Relaxed crystal structures

GeBPO5 (Pmmn), relaxed in r2SCAN+rVV10:
{"group": "Pmmn", "origin": 2, "cell": {"a": 4.784, "b": 6.801, "c": 7.323}, "sites": [["Ge", "2a", 0.25, 0.25, 0.1068], ["B", "2a", 0.25, 0.25, 0.5336], ["P", "2b", 0.25, 0.75, 0.2384], ["O", "2a", 0.25, 0.25, 0.3518], ["O", "4e", 0.25, 0.5661, 0.1253], ["O", "4f", 0.0028, 0.25, 0.6274]]}

GeBPO5 (Pna21), relaxed in r2SCAN+rVV10:
{"group": "Pna2_1", "cell": {"a": 13.226, "b": 7.372, "c": 4.485}, "sites": [["Ge", "4a", -0.0038, 0.1817, 0.241], ["B", "4a", 0.824, 0.9322, 0.0678], ["P", "4a", 0.7853, 0.1236, 0.5595], ["O", "4a", 0.7829, -0.0498, 0.3694], ["O", "4a", 0.7686, 0.0654, 0.8832], ["O", "4a", 0.8037, 0.7459, 0.9697], ["O", "4a", 0.933, -0.0375, 0.0547], ["O", "4a", 0.8864, 0.2194, 0.5138]]}

GeBPO5 (P21/c), relaxed in r2SCAN+rVV10:
{"group": "P2_1/c", "cell": {"a": 4.533, "b": 5.696, "c": 14.295, "beta": 94.72}, "sites": [["Ge", "4e", 0.9004, 0.7614, 0.9604], ["B", "4e", 0.7305, 0.2022, 0.8496], ["P", "4e", 0.2334, 0.4876, 0.8227], ["O", "4e", 0.4455, 0.306, 0.8708], ["O", "4e", -0.0828, 0.3876, 0.8149], ["O", "4e", 0.862, 0.0922, 0.9344], ["O", "4e", 0.6715, 0.0224, 0.7769], ["O", "4e", 0.2306, 0.7151, 0.8793]]}

GeBPO5 (P1), relaxed in r2SCAN+rVV10:
{"group": "P1", "cell": {"a": 4.373, "b": 4.37, "c": 47.319, "alpha": 90.56, "beta": 89.73, "gamma": 89.77}, "sites": [["Ge", "1a", 0.005, 0.995, 0.0006], ["Ge", "1a", 0.4943, 0.5149, 0.0298], ["Ge", "1a", -0.0002, 0.0189, 0.0619], ["Ge", "1a", 0.4811, 0.558, 0.0908], ["Ge", "1a", 0.6746, 0.3918, 0.823], ["Ge", "1a", 0.1749, 0.4051, 0.85], ["Ge", "1a", 0.1705, 0.9084, 0.8781], ["Ge", "1a", 0.6694, 0.914, 0.9058], ["Ge", "1a", 0.8143, 0.4138, 0.9314], ["Ge", "1a", 0.4239, 0.5595, 0.9679], ["B", "1a", 0.7645, 0.0501, 0.1165], ["B", "1a", 0.2144, 0.8538, 0.1834], ["B", "1a", 0.695, 0.3309, 0.2535], ["B", "1a", 0.1931, 0.8415, 0.3233], ["B", "1a", 0.6892, 0.3487, 0.3929], ["B", "1a", 0.1855, 0.8562, 0.4626], ["B", "1a", 0.6818, 0.3636, 0.5323], ["B", "1a", 0.1782, 0.8711, 0.602], ["B", "1a", 0.6747, 0.3784, 0.6717], ["B", "1a", 0.1712, 0.886, 0.7413], ["P", "1a", 0.1589, 0.3299, 0.1488], ["P", "1a", 0.7039, 0.8303, 0.2186], ["P", "1a", 0.1942, 0.3375, 0.2885], ["P", "1a", 0.6911, 0.845, 0.3581], ["P", "1a", 0.1873, 0.3525, 0.4278], ["P", "1a", 0.6837, 0.8599, 0.4975], ["P", "1a", 0.18, 0.3674, 0.5672], ["P", "1a", 0.6765, 0.8747, 0.6369], ["P", "1a", 0.1729, 0.3823, 0.7066], ["P", "1a", 0.6703, 0.8871, 0.7762], ["O", "1a", 0.2818, 0.3308, 0.9978], ["O", "1a", 0.6748, 0.7197, -0.0027], ["O", "1a", 0.1491, 0.8685, 0.9669], ["O", "1a", 0.7956, 0.2109, 0.0281], ["O", "1a", 0.1927, 0.8215, 0.0294], ["O", "1a", 0.2935, 0.3272, 0.0593], ["O", "1a", 0.6937, 0.7144, 0.0585], ["O", "1a", 0.7759, 0.2236, 0.091], ["O", "1a", 0.1841, 0.8287, 0.0891], ["O", "1a", 0.6799, 0.762, 0.118], ["O", "1a", -0.1523, 1.1869, 0.1421], ["O", "1a", 0.3226, 0.3333, 0.1207], ["O", "1a", 0.0934, 0.637, 0.1629], ["O", "1a", 0.3325, 1.1221, 0.1693], ["O", "1a", 0.4532, 0.7015, 0.1996], ["O", "1a", -0.0315, 0.9678, 0.2022], ["O", "1a", 0.559, 1.0853, 0.2369], ["O", "1a", 0.8336, 0.5672, 0.2362], ["O", "1a", -0.064, 1.1962, 0.2711], ["O", "1a", 0.453, 0.4737, 0.2708], ["O", "1a", 0.0552, 0.5988, 0.3063], ["O", "1a", 0.3327, 1.0813, 0.3064], ["O", "1a", 0.4335, 0.7041, 0.3406], ["O", "1a", -0.0493, 0.9822, 0.3407], ["O", "1a", 0.5513, 1.1056, 0.376], ["O", "1a", 0.8289, 0.5882, 0.376], ["O", "1a", -0.0704, 0.2115, 0.4103], ["O", "1a", 0.4468, 0.4896, 0.4103], ["O", "1a", 0.0476, 0.6132, 0.4457], ["O", "1a", 0.3252, 1.0957, 0.4457], ["O", "1a", 0.4259, 0.7189, 0.48], ["O", "1a", -0.0568, 0.9971, 0.48], ["O", "1a", 0.5439, 1.1206, 0.5154], ["O", "1a", 0.8216, 0.6031, 0.5154], ["O", "1a", -0.0777, 0.2264, 0.5497], ["O", "1a", 0.4395, 0.5046, 0.5497], ["O", "1a", 0.0403, 0.628, 0.5851], ["O", "1a", 0.3179, 1.1106, 0.5851], ["O", "1a", 0.4187, 0.7338, 0.6194], ["O", "1a", -0.0641, 1.012, 0.6194], ["O", "1a", 0.5367, 0.1354, 0.6548], ["O", "1a", 0.8144, 0.6179, 0.6548], ["O", "1a", -0.0848, 0.2411, 0.6891], ["O", "1a", 0.4323, 0.5195, 0.6891], ["O", "1a", 0.0327, 0.6431, 0.7244], ["O", "1a", 0.3112, 0.1255, 0.7244], ["O", "1a", 0.414, 0.7454, 0.7585], ["O", "1a", -0.0733, 1.0295, 0.7585], ["O", "1a", 0.5212, 0.1285, 0.7956], ["O", "1a", 0.8201, 0.6443, 0.7948]]}

GeBPO5 (P212121), relaxed in r2SCAN+rVV10:
{"group": "P2_12_12_1", "cell": {"a": 13.169, "b": 7.19, "c": 4.455}, "sites": [["Ge", "4a", 0.239, 0.1854, 0.2649], ["B", "4a", 0.0761, 0.9066, 0.0952], ["P", "4a", 0.0302, 0.0994, 0.5873], ["O", "4a", 0.0348, 0.9193, 0.3998], ["O", "4a", 0.0156, 0.0382, 0.9133], ["O", "4a", 0.0642, 0.7142, -0.0074], ["O", "4a", 0.1843, 0.9512, 0.0826], ["O", "4a", 0.1275, 0.2104, 0.5396]]}

GeBPO5 (P-1), relaxed in r2SCAN+rVV10:
{"group": "P-1", "cell": {"a": 4.524, "b": 6.808, "c": 7.288, "alpha": 74.97, "beta": 90.07, "gamma": 72.39}, "sites": [["Ge", "2i", 0.8117, 0.8895, 0.9153], ["B", "2i", 0.7851, 0.3303, 0.7034], ["P", "2i", 0.1693, 0.5881, 0.6829], ["O", "2i", 0.4462, 0.381, 0.7246], ["O", "2i", 0.8735, 0.5183, 0.71], ["O", "2i", 0.9442, 0.1434, 0.8549], ["O", "2i", 0.845, 0.273, 0.5223], ["O", "2i", 0.1764, 0.722, 0.8189]]}

GeBPO5 (P21/c), relaxed in r2SCAN+rVV10:
{"group": "P2_1/c", "cell": {"a": 4.494, "b": 10.406, "c": 8.927, "beta": 113.2}, "sites": [["Ge", "4e", 0.8495, 0.1333, -0.0177], ["B", "4e", 0.0573, 0.9817, 0.3048], ["P", "4e", 0.6571, 0.8587, 0.4336], ["O", "4e", 0.7567, 0.9519, 0.328], ["O", "4e", 0.2864, 0.8742, 0.3772], ["O", "4e", -0.0087, 0.9915, 0.134], ["O", "4e", 0.1789, 0.1055, 0.3841], ["O", "4e", 0.7267, 0.7185, 0.4143]]}

GeBPO5 (C2/c), relaxed in r2SCAN+rVV10:
{"group": "C2/c", "cell": {"a": 13.09, "b": 4.52, "c": 14.476, "beta": 105.52}, "sites": [["Ge", "8f", 0.0512, 0.7564, 0.9558], ["B", "8f", 0.8346, 0.9517, 0.8534], ["P", "8f", 0.7084, 0.4523, 0.8437], ["O", "8f", 0.8109, 0.6352, 0.8638], ["O", "8f", 0.7431, 0.126, 0.862], ["O", "8f", 0.9297, 0.0215, 0.9271], ["O", "8f", 0.858, 0.9982, 0.7605], ["O", "8f", 0.6402, 0.5335, 0.9096]]}

GeBPO5 (P212121), no spin, relaxed in r2SCAN+rVV10:
{"group": "P2_12_12_1", "cell": {"a": 14.012, "b": 7.038, "c": 4.415}, "sites": [["Ge", "4a", 0.1089, 0.3708, 0.5379], ["B", "4a", 0.2206, 0.9377, 0.9718], ["P", "4a", 0.0822, 0.6746, 0.0163], ["O", "4a", 0.1397, 0.5531, 0.2364], ["O", "4a", 0.0378, 0.5565, 0.7624], ["O", "4a", 0.0059, 0.7963, 0.1681], ["O", "4a", 0.1569, 0.8088, 0.8533], ["O", "4a", 0.2214, 0.9651, 0.2783]]}

GeBPO5 (P21/c), no spin, relaxed in r2SCAN+rVV10:
{"group": "P2_1/c", "cell": {"a": 7.221, "b": 4.49, "c": 12.962, "beta": 105.22}, "sites": [["Ge", "4e", 0.0776, 0.7518, 0.9425], ["B", "4e", 0.2966, 0.9134, 0.1634], ["P", "4e", 0.3126, 0.4098, 0.2916], ["O", "4e", 0.2775, 0.5918, 0.1871], ["O", "4e", 0.284, 1.0797, 0.2582], ["O", "4e", 0.1474, 0.9964, 0.0704], ["O", "4e", 0.4823, 0.9624, 0.1382], ["O", "4e", 0.1708, 0.4698, 0.356]]}

GeBPO5 (P21/c), relaxed in r2SCAN+rVV10:
{"group": "P2_1/n", "cell": {"a": 4.479, "b": 14.508, "c": 5.753, "beta": 95.42}, "sites": [["Ge", "4e", 0.9026, 0.9661, 0.2321], ["B", "4e", 0.757, 0.8495, 0.8036], ["P", "4e", 0.2276, 0.8202, 0.5257], ["O", "4e", 0.4319, 0.8548, 0.7373], ["O", "4e", 0.9027, 0.8248, 0.5943], ["O", "4e", 0.861, 0.9372, 0.9021], ["O", "4e", 0.817, 0.7802, 0.9875], ["O", "4e", 0.2422, 0.8794, 0.3079]]}

GeBPO5 (C2/c), relaxed in r2SCAN+rVV10:
{"group": "C2/c", "cell": {"a": 12.983, "b": 4.443, "c": 13.597, "beta": 106.85}, "sites": [["Ge", "8f", 0.0327, 0.1517, 0.4117], ["B", "8f", 0.1624, 0.2362, 0.6393], ["P", "8f", 0.2094, 0.2357, 0.8504], ["O", "8f", 0.067, 0.1467, 0.5612], ["O", "8f", 0.1403, 0.1787, 0.7384], ["O", "8f", 0.1424, 0.157, 0.9209], ["O", "8f", 0.1842, 0.4427, 0.1278], ["O", "8f", 0.24, 0.4292, 0.3654]]}
